Relaxed crystal structures

K2GdCl5 (Pnma), relaxed in r2SCAN+rVV10:
{"group": "Pnma", "cell": {"a": 12.466, "b": 8.58, "c": 7.841}, "sites": [["K", "8d", 0.1711, 0.0064, 0.0586], ["Gd", "4c", 0.006, 0.25, 0.5768], ["Cl", "4c", 0.0077, 0.25, 0.9251], ["Cl", "4c", 0.1821, 0.25, 0.3774], ["Cl", "4c", 0.295, 0.25, 0.8406], ["Cl", "8d", 0.0746, 0.5444, 0.6686]]}

GdGaCl (R-3m), relaxed in r2SCAN+rVV10:
{"group": "R-3m", "cell": {"a": 4.086, "c": 30.237}, "sites": [["Gd", "6c", 0, 0, 0.0688], ["Ga", "6c", 0, 0, 0.3445], ["Cl", "6c", 0, 0, 0.2125]]}
